Relaxed structures: PdPt3S4

One point defect at a time was put into PdPt3S4: S vacancy; Pd-on-S antisite; Pt vacancy (site 1 of 2). The perfect cell has 32 atoms. Its lattice was held, and the atoms relaxed.

PdPt3S4 (P42/m), relaxed in N12 (VASP):
{"group": "P4_2/m", "cell": {"a": 6.389, "c": 6.538}, "sites": [["Pd", "2d", 0, 0.5, 0.5], ["Pt", "2e", 0, 0, 0.25], ["Pt", "4j", 0.256, 0.4723, 0], ["S", "8k", 0.1959, 0.6952, 0.2723]]}

PdPt3S4 (P42/m), relaxed in r2SCAN+SOC (our DFT code):
{"group": "P4_2/m", "cell": {"a": 6.442, "c": 6.617}, "sites": [["Pd", "2d", 0, 0.5, 0.5], ["Pt", "2e", 0, 0, 0.25], ["Pt", "4j", 0.2567, 0.4726, 0], ["S", "8k", 0.1959, 0.6946, 0.2721]]}

PdPt3S4 (P42/m), relaxed in optB88-vdW (SIESTA):
{"group": "P4_2/m", "cell": {"a": 6.5, "c": 6.709}, "sites": [["Pd", "2d", 0, 0.5, 0.5], ["Pt", "2e", 0, 0, 0.25], ["Pt", "4j", 0.2571, 0.4732, 0], ["S", "8k", 0.1963, 0.6947, 0.2715]]}

A neutral S vacancy in PdPt3S4 (P42/m), 32-atom cell, relaxed in r2SCAN (our DFT code):
31
Lattice="-6.4441 6.4441 0 6.4441 6.4441 0 0 -6.4441 -6.6124" pbc="T T T"
Pt -3.014 -1.706 -6.607
Pd 0.113 -3.35 -6.467
S -1.241 -1.986 -5.066
S 1.251 1.98 -5.098
S -1.246 4.511 -5.105
Pt -0.004 6.5 -5.08
Pt -0.019 0.016 -4.95
S 1.951 5.23 -4.854
S 1.936 -1.288 -4.838
S -2.004 1.314 -4.83
S 4.489 1.273 -4.845
Pd -3.278 0.065 -3.336
Pt 4.816 3.019 -3.294
Pt -1.631 3.074 -3.291
Pt -4.835 3.399 -3.341
Pt 1.631 3.424 -3.293
Pd -3.216 6.408 -3.335
S -1.976 1.272 -1.81
S -4.457 5.155 -1.816
S 1.967 5.202 -1.81
S -1.991 7.664 -1.796
Pt 0.016 0.005 -1.641
Pt -0.009 6.421 -1.598
S 1.271 1.967 -1.457
S 5.181 4.476 -1.51
S 1.238 8.419 -1.531
S -1.19 4.405 -1.429
Pt 3.392 4.789 -0.007
Pt -3.435 8.123 -0.031
Pt 3.03 8.117 -0.009
Pd 0 9.685 -0.001

A neutral S vacancy in PdPt3S4 (P42/m), 32-atom cell, relaxed in PBEsol (our DFT code):
31
Lattice="-6.3906 6.3906 0 6.3906 6.3906 0 0 -6.3906 -6.5671" pbc="T T T"
Pt -3 -1.713 -6.561
Pd 0.133 -3.342 -6.397
S 1.241 1.965 -5.07
S -1.226 4.495 -5.076
Pt 0.01 6.482 -5.073
S -1.23 -1.975 -5.033
Pt -0.022 0.016 -4.918
S 1.912 -1.29 -4.804
S -1.983 1.317 -4.793
S 4.448 1.266 -4.805
S 1.932 5.196 -4.823
Pd -3.257 0.08 -3.317
Pt 4.772 3 -3.264
Pt -1.604 3.068 -3.268
Pt -4.814 3.333 -3.344
Pt 1.614 3.393 -3.275
Pd -3.189 6.338 -3.315
S -1.956 1.269 -1.805
S -4.424 5.089 -1.816
S 1.948 5.164 -1.804
S -1.984 7.593 -1.781
Pt 0.019 0.004 -1.632
Pt -0.015 6.363 -1.557
S 1.265 1.95 -1.453
S 5.135 4.444 -1.494
S 1.221 8.343 -1.52
S -1.166 4.35 -1.391
Pt 3.354 4.75 -0.008
Pt -3.405 8.072 -0.02
Pt 3.012 8.057 -0.011
Pd 0.003 9.613 -0.003

A neutral S vacancy in PdPt3S4 (P42/m), 32-atom cell, relaxed in N12 (VASP):
31
Lattice="-6.3886 6.3886 0 6.3886 6.3886 0 0 -6.3886 -6.5378" pbc="T T T"
Pt -2.989 -1.686 -6.531
Pd 0.12 -3.326 -6.378
S -1.229 -1.965 -5.01
S 1.239 1.962 -5.045
S -1.235 4.479 -5.049
Pt 0.001 6.455 -5.018
Pt -0.018 0.016 -4.895
S 1.915 -1.283 -4.783
S -1.977 1.306 -4.773
S 4.451 1.263 -4.788
S 1.929 5.186 -4.798
Pd -3.252 0.072 -3.3
Pt -1.614 3.048 -3.253
Pt 4.783 2.991 -3.257
Pt -4.801 3.355 -3.318
Pt 1.614 3.396 -3.259
Pd -3.19 6.349 -3.301
S -1.955 1.264 -1.79
S -4.425 5.105 -1.799
S 1.946 5.157 -1.793
S -1.973 7.596 -1.778
Pt 0.016 0.007 -1.621
Pt -0.012 6.364 -1.579
S 5.134 4.445 -1.494
S 1.225 8.341 -1.517
S 1.264 1.946 -1.444
S -1.178 4.365 -1.403
Pt 3.363 4.746 -0.007
Pt -3.406 8.049 -0.018
Pt 3.001 8.045 -0.011
Pd 0.001 9.607 -0.005

A neutral S vacancy in PdPt3S4 (P42/m), 32-atom cell, relaxed in r2SCAN+SOC (our DFT code):
31
Lattice="-6.4416 6.4416 0 6.4416 6.4416 0 0 -6.4416 -6.6173" pbc="T T T"
Pt -3.015 -1.707 -6.611
Pd 0.115 -3.353 -6.473
S -1.24 -1.986 -5.071
S 1.251 1.979 -5.101
S -1.248 4.51 -5.109
Pt 0 6.504 -5.092
Pt -0.02 0.015 -4.954
S 1.95 5.229 -4.859
S 1.935 -1.29 -4.841
S -2.005 1.314 -4.832
S 4.489 1.275 -4.849
Pd -3.279 0.066 -3.337
Pt 4.816 3.02 -3.297
Pt -1.634 3.072 -3.294
Pt -4.833 3.393 -3.344
Pt 1.63 3.422 -3.296
Pd -3.213 6.404 -3.338
S -1.975 1.272 -1.81
S -4.455 5.154 -1.816
S 1.965 5.198 -1.811
S -1.989 7.662 -1.798
Pt 0.016 0.005 -1.639
Pt -0.009 6.419 -1.598
S 1.273 1.966 -1.46
S 5.178 4.474 -1.51
S 1.239 8.415 -1.531
S -1.191 4.403 -1.43
Pt 3.389 4.782 -0.007
Pt -3.434 8.125 -0.028
Pt 3.031 8.117 -0.009
Pd 0 9.68 0

A neutral S vacancy in PdPt3S4 (P42/m), 32-atom cell, relaxed in optB88-vdW (SIESTA):
31
Lattice="-6.5 6.5 0 6.5 6.5 0 0 -6.5 -6.7085" pbc="T T T"
Pt -3.045 -1.74 -6.7
Pd 0.142 -3.418 -6.51
S 1.263 2.002 -5.17
S -1.241 4.583 -5.174
Pt 0.024 6.63 -5.195
S -1.256 -2.006 -5.124
Pt -0.021 0.017 -5.02
S 1.945 -1.322 -4.921
S -2.017 1.343 -4.903
S 4.518 1.295 -4.919
S 1.968 5.296 -4.938
Pd -3.306 0.083 -3.387
Pt -4.898 3.369 -3.441
Pd -3.243 6.437 -3.389
Pt 4.843 3.047 -3.33
Pt -1.638 3.119 -3.338
Pt 1.644 3.461 -3.345
S -1.989 1.293 -1.833
S -4.497 5.165 -1.85
S 1.984 5.252 -1.833
S -2.022 7.718 -1.809
Pt 0.022 0.002 -1.67
Pt -0.017 6.469 -1.587
S 1.238 8.482 -1.566
S 1.286 1.983 -1.489
S 5.223 4.519 -1.535
S -1.187 4.422 -1.427
Pt 3.422 4.83 -0.009
Pt -3.478 8.205 -0.012
Pt 3.055 8.199 -0.014
Pd 0.004 9.78 -0.004

A neutral Pd-on-S antisite in PdPt3S4 (P42/m), 32-atom cell, relaxed in r2SCAN (our DFT code):
32
Lattice="-6.4441 6.4441 0 6.4441 6.4441 0 0 -6.4441 -6.6124" pbc="T T T"
Pd 0.021 -3.222 -6.608
Pt -3.032 -1.63 -6.605
Pt 3.033 1.656 -6.609
Pd -0.027 3.207 -6.601
S -1.243 -1.962 -5.112
S 1.252 1.968 -5.088
S -1.341 4.393 -5.125
Pd -5.067 1.848 -4.957
Pt -0.096 6.302 -5.002
Pt -0.008 0.009 -4.941
S 4.498 1.243 -4.86
S 1.948 -1.257 -4.802
S -1.98 1.266 -4.838
S 1.93 5.16 -4.838
Pd -3.294 0.04 -3.345
Pd 3.233 0.027 -3.331
Pt -1.695 3.039 -3.309
Pt 4.866 3.027 -3.346
Pt 1.651 3.396 -3.298
Pt -4.774 3.515 -3.174
S -1.917 7.703 -1.873
S -1.998 1.259 -1.803
S 1.963 5.19 -1.817
S -4.454 5.291 -1.744
Pt 0.012 6.451 -1.685
Pt -0.002 0.034 -1.611
S 1.28 1.992 -1.461
S -1.258 4.482 -1.518
S 5.178 4.478 -1.522
S 1.27 8.451 -1.48
Pt -3.312 8.102 -0.098
Pt 3.361 4.76 -0.01

A neutral Pd-on-S antisite in PdPt3S4 (P42/m), 32-atom cell, relaxed in PBEsol (our DFT code):
32
Lattice="-6.3906 6.3906 0 6.3906 6.3906 0 0 -6.3906 -6.5671" pbc="T T T"
Pd 0.036 -3.2 -6.552
Pt -3.012 -1.62 -6.558
Pt 3.014 1.65 -6.564
Pd -0.036 3.18 -6.554
S -1.228 -1.944 -5.083
S 1.241 1.952 -5.059
S -1.344 4.356 -5.095
Pt -0.102 6.246 -4.989
Pt -0.009 0.012 -4.905
Pd -4.992 1.805 -4.908
S 1.926 -1.248 -4.764
S 4.462 1.239 -4.827
S -1.963 1.264 -4.8
S 1.907 5.113 -4.806
Pd -3.277 0.047 -3.328
Pd 3.205 0.028 -3.314
Pt -1.689 3.027 -3.279
Pt 4.833 3.013 -3.324
Pt 1.639 3.357 -3.278
Pt -4.737 3.481 -3.148
S -1.896 7.641 -1.871
S -1.985 1.25 -1.795
S 1.944 5.143 -1.814
S -4.416 5.253 -1.734
Pt 0.014 6.396 -1.674
Pt -0.006 0.035 -1.589
S -1.24 4.438 -1.492
S 5.128 4.444 -1.505
S 1.256 8.38 -1.463
S 1.275 1.974 -1.448
Pt -3.265 8.044 -0.106
Pt 3.314 4.713 -0.012

A neutral Pd-on-S antisite in PdPt3S4 (P42/m), 32-atom cell, relaxed in N12 (VASP):
32
Lattice="-6.3886 6.3886 0 6.3886 6.3886 0 0 -6.3886 -6.5378" pbc="T T T"
Pd 0.026 -3.187 -6.533
Pt -3.003 -1.609 -6.527
Pt 3.005 1.64 -6.533
Pd -0.034 3.176 -6.526
S -1.229 -1.938 -5.057
S -1.343 4.347 -5.07
S 1.241 1.948 -5.032
Pt -0.105 6.232 -4.953
Pt -0.008 0.011 -4.883
Pd -5.009 1.813 -4.884
S 4.466 1.233 -4.81
S -1.96 1.256 -4.782
S 1.907 5.114 -4.784
S 1.924 -1.247 -4.745
Pd -3.276 0.048 -3.309
Pd 3.204 0.03 -3.299
Pt -1.687 3.009 -3.268
Pt 4.844 2.998 -3.315
Pt 1.634 3.366 -3.262
Pt -4.733 3.499 -3.125
S -1.888 7.637 -1.864
S -1.982 1.246 -1.782
S 1.943 5.142 -1.801
S -4.417 5.261 -1.718
Pt 0.016 6.396 -1.676
Pt -0.005 0.037 -1.581
S -1.251 4.45 -1.502
S 5.131 4.443 -1.504
S 1.26 8.377 -1.459
S 1.272 1.973 -1.44
Pt -3.271 8.027 -0.107
Pt 3.325 4.714 -0.011

A neutral Pd-on-S antisite in PdPt3S4 (P42/m), 32-atom cell, relaxed in r2SCAN+SOC (our DFT code):
32
Lattice="-6.4416 6.4416 0 6.4416 6.4416 0 0 -6.4416 -6.6173" pbc="T T T"
Pd 0.021 -3.22 -6.614
Pt -3.032 -1.63 -6.609
Pt 3.034 1.658 -6.614
Pd -0.028 3.205 -6.605
S -1.242 -1.961 -5.117
S 1.253 1.966 -5.092
S -1.343 4.39 -5.129
Pd -5.063 1.847 -4.962
Pt -0.095 6.3 -5.009
Pt -0.008 0.008 -4.945
S 4.496 1.244 -4.864
S 1.946 -1.258 -4.804
S -1.98 1.266 -4.841
S 1.928 5.157 -4.842
Pd -3.294 0.04 -3.348
Pd 3.232 0.027 -3.334
Pt -1.699 3.037 -3.311
Pt 4.867 3.027 -3.35
Pt 1.651 3.393 -3.301
Pt -4.77 3.512 -3.175
S -1.914 7.702 -1.875
S -1.997 1.259 -1.804
S 1.962 5.186 -1.818
S -4.453 5.29 -1.744
Pt 0.013 6.449 -1.687
Pt -0.002 0.035 -1.609
S 1.281 1.992 -1.462
S -1.26 4.48 -1.52
S 5.176 4.476 -1.522
S 1.271 8.447 -1.48
Pt -3.308 8.103 -0.098
Pt 3.357 4.754 -0.01

A neutral Pd-on-S antisite in PdPt3S4 (P42/m), 32-atom cell, relaxed in optB88-vdW (SIESTA):
32
Lattice="-6.5 6.5 0 6.5 6.5 0 0 -6.5 -6.7085" pbc="T T T"
Pd 0.031 -3.254 -6.696
Pt -3.058 -1.653 -6.701
Pt 3.061 1.68 -6.705
Pd -0.033 3.235 -6.695
S -1.252 -1.978 -5.183
S 1.264 1.985 -5.159
S -1.362 4.432 -5.195
Pt -0.094 6.363 -5.096
Pt -0.007 0.011 -5.012
Pd -5.101 1.861 -5.022
S 1.963 -1.273 -4.874
S -1.996 1.28 -4.911
S 4.539 1.262 -4.939
S 1.946 5.198 -4.916
Pd -3.327 0.043 -3.396
Pd 3.261 0.029 -3.385
Pt -1.718 3.07 -3.352
Pt 4.915 3.059 -3.395
Pt 1.669 3.419 -3.348
Pt -4.813 3.538 -3.22
S -1.933 7.774 -1.898
S -2.018 1.271 -1.824
S 1.979 5.231 -1.842
S -4.489 5.34 -1.764
Pt 0.013 6.506 -1.714
Pt -0.004 0.034 -1.622
S 1.294 2.009 -1.488
S -1.267 4.516 -1.54
S 5.218 4.518 -1.545
S 1.279 8.523 -1.504
Pt -3.341 8.179 -0.096
Pt 3.38 4.793 -0.01

A neutral Pt vacancy (site 1 of 2) in PdPt3S4 (P42/m), 32-atom cell, relaxed in r2SCAN (our DFT code):
{"group": "I-4", "cell": {"a": 9.113, "c": 13.225}, "sites": [["Pd", "8g", 0.2469, 0.2489, 0.3761], ["Pt", "2a", 0, 0, 0], ["Pt", "4e", 0, 0, 0.25], ["Pt", "8g", 0.1049, 0.6349, 0.8766], ["Pt", "8g", 0.1051, 0.6311, 0.3753], ["S", "8g", 0.0517, 0.2524, 0.4906], ["S", "8g", 0.0545, 0.2497, 0.2617], ["S", "8g", 0.0564, 0.2504, 0.7597], ["S", "8g", 0.0565, 0.2501, 0.989]]}

A neutral Pt vacancy (site 1 of 2) in PdPt3S4 (P42/m), 32-atom cell, relaxed in PBEsol (our DFT code):
{"group": "I-4", "cell": {"a": 9.038, "c": 13.134}, "sites": [["Pd", "8g", 0.2471, 0.2477, 0.3762], ["Pt", "2a", 0, 0, 0], ["Pt", "4e", 0, 0, 0.2476], ["Pt", "8g", 0.1056, 0.6307, 0.3751], ["Pt", "8g", 0.1069, 0.6334, 0.8765], ["S", "8g", 0.0505, 0.2494, 0.4901], ["S", "8g", 0.0544, 0.2496, 0.2617], ["S", "8g", 0.0557, 0.2507, 0.9887], ["S", "8g", 0.0557, 0.2508, 0.761]]}

A neutral Pt vacancy (site 1 of 2) in PdPt3S4 (P42/m), 32-atom cell, relaxed in N12 (VASP):
{"group": "I-4", "cell": {"a": 9.035, "c": 13.076}, "sites": [["Pd", "8g", 0.2465, 0.2495, 0.376], ["Pt", "2a", 0, 0, 0], ["Pt", "4e", 0, 0, 0.2496], ["Pt", "8g", 0.1051, 0.6352, 0.8766], ["Pt", "8g", 0.1056, 0.6314, 0.3754], ["S", "8g", 0.0513, 0.2524, 0.4904], ["S", "8g", 0.0537, 0.2494, 0.2617], ["S", "8g", 0.0562, 0.2502, 0.7599], ["S", "8g", 0.0565, 0.2497, 0.9887]]}

A neutral Pt vacancy (site 1 of 2) in PdPt3S4 (P42/m), 32-atom cell, relaxed in r2SCAN+SOC (our DFT code):
{"group": "I-4", "cell": {"a": 9.11, "c": 13.235}, "sites": [["Pd", "8g", 0.247, 0.249, 0.3761], ["Pt", "2a", 0, 0, 0], ["Pt", "4e", 0, 0, 0.2497], ["Pt", "8g", 0.1048, 0.6349, 0.8767], ["Pt", "8g", 0.1053, 0.6309, 0.3753], ["S", "8g", 0.0516, 0.2523, 0.4905], ["S", "8g", 0.0544, 0.2497, 0.2618], ["S", "8g", 0.0563, 0.2505, 0.7597], ["S", "8g", 0.0565, 0.2501, 0.9889]]}

A neutral Pt vacancy (site 1 of 2) in PdPt3S4 (P42/m), 32-atom cell, relaxed in optB88-vdW (SIESTA):
{"group": "I-4", "cell": {"a": 9.192, "c": 13.417}, "sites": [["Pd", "8g", 0.2468, 0.2477, 0.3764], ["Pt", "2a", 0, 0, 0], ["Pt", "4e", 0, 0, 0.248], ["Pt", "8g", 0.1046, 0.6315, 0.3754], ["Pt", "8g", 0.1068, 0.6337, 0.877], ["S", "8g", 0.0498, 0.2463, 0.4915], ["S", "8g", 0.0544, 0.2499, 0.261], ["S", "8g", 0.0555, 0.2511, 0.9895], ["S", "8g", 0.0557, 0.2509, 0.7604]]}
